Relaxed point defects in BiSb3Te6 (R-3m)

Each is one defect in a periodic cell, named by the atoms that it adds and removes. Nearby atoms may have rearranged, and its site needn't be the most stable one. Unless it was free, the lattice is the bulk crystal's, which may come from another functional.

One interstitial Na atom (Bi12NaSb36Te72, charge +1), relaxed in r2SCAN+rVV10:
121
Lattice="-4.3141 -12.4538 10.3688 -12.9424 2.4908 10.3688 -12.9424 -2.4908 -10.3688" pbc="T T T"
Te -10.891 -3.664 -6.738
Te -15.016 -3.692 -6.609
Te -15.001 -6.239 -3.784
Te -17.225 -2.417 -3.785
Te -12.917 -2.478 -3.666
Te -10.882 -6.279 -3.634
Te -8.622 -2.356 -3.625
Bi -17.233 -4.998 -2.098
Sb -15.076 -8.706 -2.041
Sb -12.973 -4.974 -1.952
Sb -19.395 -1.237 -2.049
Sb -15.117 -1.242 -2.007
Sb -10.821 -1.221 -1.934
Sb -6.449 -1.218 -1.936
Bi -8.633 -4.981 -1.813
Te -19.382 -3.748 -0.053
Te -15.087 -11.182 -0.035
Te -17.23 -7.471 -0.04
Te -12.94 -7.474 0.014
Te -15.1 -3.736 0.001
Te -6.446 -3.725 0.048
Te -12.969 0.001 0.041
Te -8.629 0.007 0.038
Te -8.634 -7.503 0.052
Te -10.816 -3.726 0.054
Bi -21.562 -2.487 1.813
Sb -15.092 -13.64 1.938
Sb -23.743 -6.252 1.932
Sb -19.375 -6.251 1.938
Sb -19.369 -13.674 2.003
Sb -21.555 -9.94 1.986
Bi -17.246 -9.947 2.02
Sb -12.933 -9.939 2.008
Sb -15.079 -6.231 2.009
Sb -6.437 -6.232 2.049
Sb -25.893 -2.484 1.953
Sb -17.227 -2.499 1.96
Sb -10.8 -6.235 2.056
Bi -12.966 -2.474 2.099
Sb -8.616 -2.461 2.05
Bi -4.277 -2.463 2.087
Te -21.573 -5.114 3.624
Te -19.314 -1.191 3.641
Te -17.241 -12.498 3.737
Te -12.955 -12.463 3.672
Te -21.562 -12.444 3.685
Te -23.673 -8.683 3.729
Te -19.466 -8.683 3.728
Te -25.877 -4.982 3.667
Te -17.277 -4.996 3.671
Te -8.64 -4.993 3.722
Te -15.055 -8.694 3.754
Te -10.859 -8.708 3.786
Te -6.421 -8.698 3.785
Te -12.97 -5.055 3.788
Te -4.304 -5.041 3.781
Te -15.199 -1.234 3.789
Te -10.741 -1.214 3.786
Te -6.522 -1.207 3.781
Na -21.569 -2.493 5.186
Te -23.652 -11.221 6.586
Te -19.457 -11.234 6.613
Te -15.048 -11.241 6.647
Te -10.837 -11.239 6.638
Te -25.847 -7.384 6.587
Te -17.269 -7.427 6.634
Te -8.622 -7.413 6.601
Te -15.181 -3.778 6.612
Te -10.734 -3.775 6.588
Te -6.512 -3.766 6.577
Te -8.609 0.013 6.643
Te -12.95 0.059 6.588
Te -21.553 -7.462 6.698
Te -12.952 -7.48 6.684
Te -4.28 -7.459 6.65
Te -19.304 -3.808 6.74
Te -17.262 0.001 6.701
Bi -8.63 -9.963 8.331
Sb -4.319 -9.972 8.347
Bi -25.888 -9.937 8.274
Sb -6.477 -6.235 8.337
Bi -12.977 -2.517 8.285
Sb -8.637 -2.521 8.315
Sb -10.811 1.252 8.314
Sb -21.578 -9.988 8.362
Bi -17.269 -9.977 8.351
Sb -12.954 -9.984 8.383
Sb -23.737 -6.26 8.414
Sb -19.419 -6.285 8.432
Sb -15.143 -6.248 8.366
Sb -10.79 -6.24 8.352
Sb -17.244 -2.496 8.42
Sb -15.1 1.249 8.356
Te -25.876 -12.417 10.319
Te -8.621 -4.989 10.327
Te -10.806 -1.255 10.321
Te -21.568 -12.454 10.358
Te -8.606 -12.443 10.388
Te -23.726 -8.719 10.369
Te -19.426 -8.743 10.408
Te -15.109 -8.723 10.385
Te -10.784 -8.717 10.369
Te -6.458 -8.711 10.35
Te -17.257 -4.992 10.397
Te -12.961 -4.99 10.353
Te -15.098 -1.245 10.37
Sb -23.713 -11.175 12.33
Sb -19.435 -11.219 12.416
Sb -15.088 -11.201 12.393
Sb -10.779 -11.196 12.386
Sb -17.246 -7.463 12.39
Bi -12.938 -7.472 12.408
Sb -15.097 -3.739 12.383
Bi -21.567 -7.496 12.464
Te -17.281 -9.975 14.085
Te -12.947 -10.022 14.134
Te -15.153 -6.202 14.131
Te -21.602 -10.049 14.157
Te -15.147 -8.735 16.948
Te -19.355 -8.744 16.978
Te -17.25 -9.953 20.706
